Relaxed crystal structures

Mn2Co (I41/amd), no spin, relaxed in r2SCAN:
{"group": "I4_1/amd", "origin": 2, "cell": {"a": 3.456, "c": 20.527}, "sites": [["Mn", "8e", 0, 0.25, 0.1244], ["Mn", "8e", 0, 0.25, 0.2917], ["Co", "8e", 0, 0.25, 0.7911]]}

PuSn2 (I41/amd), relaxed in r2SCAN:
{"group": "I4_1/amd", "origin": 2, "cell": {"a": 4.613, "c": 29.579}, "sites": [["Pu", "8e", 0, 0.25, 0.2995], ["Sn", "8e", 0, 0.25, 0.1236], ["Sn", "8e", 0, 0.25, 0.7879]]}
